Relaxed surfaces of Ga3Fe7 (R-3m)

Miller indices refer to the conventional cell with roughly a = 4.1 Å, c = 25.2 Å. A slab's termination, or an adsorbate's site, needn't be the most stable one. Unless it was free, the lattice is the bulk crystal's, which may come from another functional.

A (0001) slab with H added as an adsorbate (Fe56Ga24H, net moment 143 μB), relaxed in r2SCAN with the first 42 atoms held:
81
Lattice="4.1105 7.1195 0 -4.1105 7.1195 0 0 0 30.9859" pbc="T T F"
Fe 0 0.029 6.125
Fe 0 7.148 6.125
Ga -2.055 5.747 6.513
Ga 2.055 5.747 6.513
Ga 0 2.487 6.72
Ga 0 9.606 6.72
Fe -2.055 8.196 7.415
Fe 2.055 8.196 7.415
Fe 0 4.867 7.486
Fe 0 11.986 7.486
Fe -2.055 10.677 8.259
Fe 2.055 10.677 8.259
Fe 0 0.028 8.474
Fe 0 7.147 8.474
Fe 0 2.405 9.207
Fe -2.055 5.915 9.157
Fe 2.055 5.915 9.157
Fe 0 9.525 9.207
Ga 0 4.746 10.031
Ga -2.055 8.306 10.031
Ga 2.055 8.306 10.031
Ga 0 11.866 10.031
Fe 0 0 10.817
Fe -2.055 3.56 10.817
Fe 2.055 3.56 10.817
Fe 0 7.12 10.817
Fe 0 2.373 11.713
Fe -2.055 5.933 11.713
Fe 2.055 5.933 11.713
Fe 0 9.493 11.713
Fe 0 4.746 12.604
Fe -2.055 8.306 12.604
Fe 2.055 8.306 12.604
Fe 0 11.866 12.604
Ga 0 0 13.268
Ga -2.055 3.56 13.268
Ga 2.055 3.56 13.268
Ga 0 7.12 13.268
Fe 0 2.373 14.243
Fe -2.055 5.933 14.243
Fe 2.055 5.933 14.243
Fe 0 9.493 14.243
Ga -2.057 8.31 15.152
Ga 2.06 8.308 15.16
Ga -0.002 4.733 15.278
Ga 0 11.855 15.274
Fe -4.107 7.119 15.892
Fe -0.001 7.121 15.867
Fe -2.056 10.658 15.885
Fe 2.052 10.657 15.888
Fe -0.001 2.369 16.782
Fe -2.052 5.895 16.77
Fe 2.052 5.899 16.766
Fe 0.001 9.487 16.773
Fe -2.056 8.262 17.544
Fe 2.057 8.262 17.556
Fe -0.001 4.723 17.756
Fe 0 11.851 17.755
Ga -0.001 7.121 18.447
Ga -2.059 10.593 18.431
Ga 2.064 10.597 18.44
Ga -0.001 0.011 18.484
Fe 2.059 5.847 19.239
Fe -2.069 5.851 19.245
Fe 0.006 9.49 19.332
Fe 0.003 2.362 19.377
Fe 2.046 8.245 19.94
Fe -2.034 8.253 19.921
Fe -0.008 4.725 20.235
Fe -0.016 11.842 20.271
Fe -2.078 10.528 20.975
Fe 2.007 10.516 20.987
Fe -0.012 0.154 21.081
Fe -0.006 7.233 21.052
Ga -1.987 5.769 21.707
Ga 2.017 5.804 21.715
Ga -0.035 2.692 22.019
Ga -0.054 9.642 21.986
Fe -2.164 8.269 22.261
Fe 2.049 8.285 22.288
H -3.399 7.094 22.643

A (0001) slab with H added as an adsorbate (Fe56Ga24H, net moment 142.6 μB), relaxed in r2SCAN with the first 42 atoms held:
81
Lattice="4.1105 7.1195 0 -4.1105 7.1195 0 0 0 30.9859" pbc="T T F"
Fe 0 0.029 6.125
Fe 0 7.148 6.125
Ga -2.055 5.747 6.513
Ga 2.055 5.747 6.513
Ga 0 2.487 6.72
Ga 0 9.606 6.72
Fe -2.055 8.196 7.415
Fe 2.055 8.196 7.415
Fe 0 4.867 7.486
Fe 0 11.986 7.486
Fe -2.055 10.677 8.259
Fe 2.055 10.677 8.259
Fe 0 0.028 8.474
Fe 0 7.147 8.474
Fe 0 2.405 9.207
Fe -2.055 5.915 9.157
Fe 2.055 5.915 9.157
Fe 0 9.525 9.207
Ga 0 4.746 10.031
Ga -2.055 8.306 10.031
Ga 2.055 8.306 10.031
Ga 0 11.866 10.031
Fe 0 0 10.817
Fe -2.055 3.56 10.817
Fe 2.055 3.56 10.817
Fe 0 7.12 10.817
Fe 0 2.373 11.713
Fe -2.055 5.933 11.713
Fe 2.055 5.933 11.713
Fe 0 9.493 11.713
Fe 0 4.746 12.604
Fe -2.055 8.306 12.604
Fe 2.055 8.306 12.604
Fe 0 11.866 12.604
Ga 0 0 13.268
Ga -2.055 3.56 13.268
Ga 2.055 3.56 13.268
Ga 0 7.12 13.268
Fe 0 2.373 14.243
Fe -2.055 5.933 14.243
Fe 2.055 5.933 14.243
Fe 0 9.493 14.243
Ga -2.045 8.31 15.179
Ga 2.045 8.31 15.179
Ga 0 11.848 15.227
Ga 0 4.746 15.29
Fe 0 0 15.84
Fe 0 7.133 15.924
Fe -2.051 10.666 15.901
Fe 2.051 10.666 15.901
Fe 0 2.373 16.76
Fe -2.071 5.924 16.753
Fe 2.071 5.924 16.753
Fe 0 9.504 16.797
Fe -2.057 8.286 17.585
Fe 2.057 8.286 17.585
Fe 0 11.887 17.672
Fe 0 4.76 17.784
Ga 0 0.03 18.434
Ga 0 7.235 18.507
Ga -1.969 10.608 18.451
Ga 1.969 10.608 18.451
Fe -2.024 5.9 19.215
Fe 2.024 5.9 19.215
Fe 0 2.458 19.263
Fe 0 9.507 19.857
Fe -2.168 8.262 19.973
Fe 2.168 8.262 19.973
Fe 0 12.032 20.116
Fe 0 4.77 20.258
Fe 0 0.105 21.044
Fe 0 7.257 21.032
Fe -2.041 10.63 20.958
Fe 2.041 10.63 20.958
Ga -2.075 5.967 21.674
Ga 2.075 5.967 21.674
Ga 0 2.446 21.863
Fe -1.612 8.581 22.233
Fe 1.612 8.581 22.233
Ga 0 10.58 22.321
H 0 7.808 22.684

A (0001) slab with H added as an adsorbate (Fe56Ga24H, net moment 143.4 μB), relaxed in r2SCAN with the first 42 atoms held:
81
Lattice="4.1105 7.1195 0 -4.1105 7.1195 0 0 0 30.9859" pbc="T T F"
Fe 0 0.029 6.125
Fe 0 7.148 6.125
Ga -2.055 5.747 6.513
Ga 2.055 5.747 6.513
Ga 0 2.487 6.72
Ga 0 9.606 6.72
Fe -2.055 8.196 7.415
Fe 2.055 8.196 7.415
Fe 0 4.867 7.486
Fe 0 11.986 7.486
Fe -2.055 10.677 8.259
Fe 2.055 10.677 8.259
Fe 0 0.028 8.474
Fe 0 7.147 8.474
Fe 0 2.405 9.207
Fe -2.055 5.915 9.157
Fe 2.055 5.915 9.157
Fe 0 9.525 9.207
Ga 0 4.746 10.031
Ga -2.055 8.306 10.031
Ga 2.055 8.306 10.031
Ga 0 11.866 10.031
Fe 0 0 10.817
Fe -2.055 3.56 10.817
Fe 2.055 3.56 10.817
Fe 0 7.12 10.817
Fe 0 2.373 11.713
Fe -2.055 5.933 11.713
Fe 2.055 5.933 11.713
Fe 0 9.493 11.713
Fe 0 4.746 12.604
Fe -2.055 8.306 12.604
Fe 2.055 8.306 12.604
Fe 0 11.866 12.604
Ga 0 0 13.268
Ga -2.055 3.56 13.268
Ga 2.055 3.56 13.268
Ga 0 7.12 13.268
Fe 0 2.373 14.243
Fe -2.055 5.933 14.243
Fe 2.055 5.933 14.243
Fe 0 9.493 14.243
Ga -2.055 8.311 15.15
Ga 2.055 8.319 15.163
Ga 0.001 4.729 15.285
Ga -0.001 11.848 15.285
Fe 0.005 7.114 15.847
Fe 4.106 7.114 15.847
Fe -2.055 10.653 15.909
Fe 2.055 10.661 15.903
Fe -0.005 2.356 16.77
Fe -2.055 5.902 16.75
Fe 2.055 5.891 16.788
Fe 0.005 9.475 16.77
Fe -2.055 8.268 17.539
Fe 2.055 8.256 17.559
Fe -0.007 4.703 17.772
Fe 0.007 11.823 17.772
Ga 0.005 7.096 18.396
Ga -0.005 14.216 18.396
Ga -2.055 10.595 18.471
Ga 2.055 10.561 18.465
Fe -2.055 5.803 19.228
Fe 0.007 2.309 19.327
Fe 2.055 5.841 19.321
Fe -0.007 9.429 19.327
Fe -2.055 8.186 19.906
Fe 2.055 8.222 19.947
Fe 0.002 4.606 20.292
Fe -0.002 11.725 20.292
Fe -4.091 7.107 20.968
Fe -0.02 7.107 20.968
Fe -2.055 10.375 21.015
Fe 2.055 10.439 21.016
Ga -2.055 5.681 21.73
Ga 2.055 5.573 21.782
Ga -0.03 2.38 21.97
Ga 0.03 9.5 21.97
Fe 2.055 8.021 22.313
Fe -2.055 8.12 22.268
H 2.055 6.517 23.203

A (0001) slab with CH3 added as an adsorbate (CFe56Ga24H3, net moment 143 μB), relaxed in r2SCAN with the first 42 atoms held:
84
Lattice="4.1105 7.1195 0 -4.1105 7.1195 0 0 0 30.9859" pbc="T T F"
Fe 0 0.029 6.125
Fe 0 7.148 6.125
Ga -2.055 5.747 6.513
Ga 2.055 5.747 6.513
Ga 0 2.487 6.72
Ga 0 9.606 6.72
Fe -2.055 8.196 7.415
Fe 2.055 8.196 7.415
Fe 0 4.867 7.486
Fe 0 11.986 7.486
Fe -2.055 10.677 8.259
Fe 2.055 10.677 8.259
Fe 0 0.028 8.474
Fe 0 7.147 8.474
Fe 0 2.405 9.207
Fe -2.055 5.915 9.157
Fe 2.055 5.915 9.157
Fe 0 9.525 9.207
Ga 0 4.746 10.031
Ga -2.055 8.306 10.031
Ga 2.055 8.306 10.031
Ga 0 11.866 10.031
Fe 0 0 10.817
Fe -2.055 3.56 10.817
Fe 2.055 3.56 10.817
Fe 0 7.12 10.817
Fe 0 2.373 11.713
Fe -2.055 5.933 11.713
Fe 2.055 5.933 11.713
Fe 0 9.493 11.713
Fe 0 4.746 12.604
Fe -2.055 8.306 12.604
Fe 2.055 8.306 12.604
Fe 0 11.866 12.604
Ga 0 0 13.268
Ga -2.055 3.56 13.268
Ga 2.055 3.56 13.268
Ga 0 7.12 13.268
Fe 0 2.373 14.243
Fe -2.055 5.933 14.243
Fe 2.055 5.933 14.243
Fe 0 9.493 14.243
Ga -2.055 8.309 15.175
Ga 2.055 8.311 15.161
Ga 0.001 4.732 15.285
Ga -0.002 11.851 15.285
Fe 0.002 7.115 15.862
Fe 4.108 7.115 15.862
Fe -2.056 10.656 15.891
Fe 2.055 10.659 15.891
Fe 0.005 2.355 16.776
Fe -2.055 5.907 16.762
Fe 2.055 5.899 16.758
Fe -0.007 9.475 16.776
Fe -2.056 8.26 17.593
Fe 2.054 8.256 17.554
Fe -0.002 4.717 17.773
Fe 0.002 11.837 17.772
Ga 0.002 7.109 18.437
Ga 4.105 7.11 18.437
Ga -2.056 10.589 18.441
Ga 2.055 10.579 18.437
Fe -2.057 5.831 19.233
Fe 2.053 5.826 19.237
Fe 0.003 2.343 19.334
Fe -0.005 9.462 19.333
Fe 2.054 8.222 19.936
Fe -2.057 8.232 19.967
Fe -0.005 4.678 20.283
Fe -0.001 11.796 20.282
Fe 0.001 0.057 21.035
Fe -0.005 7.174 21.036
Fe -2.058 10.503 20.986
Fe 2.052 10.484 20.982
Ga -2.059 5.764 21.704
Ga 2.054 5.761 21.73
Ga -0.02 9.599 21.948
Ga 0.014 2.481 21.951
Fe 2.052 8.217 22.281
Fe -2.059 8.183 22.42
C -2.059 8.055 24.401
H -2.953 7.523 24.724
H -1.167 7.518 24.723
H -2.055 9.068 24.808
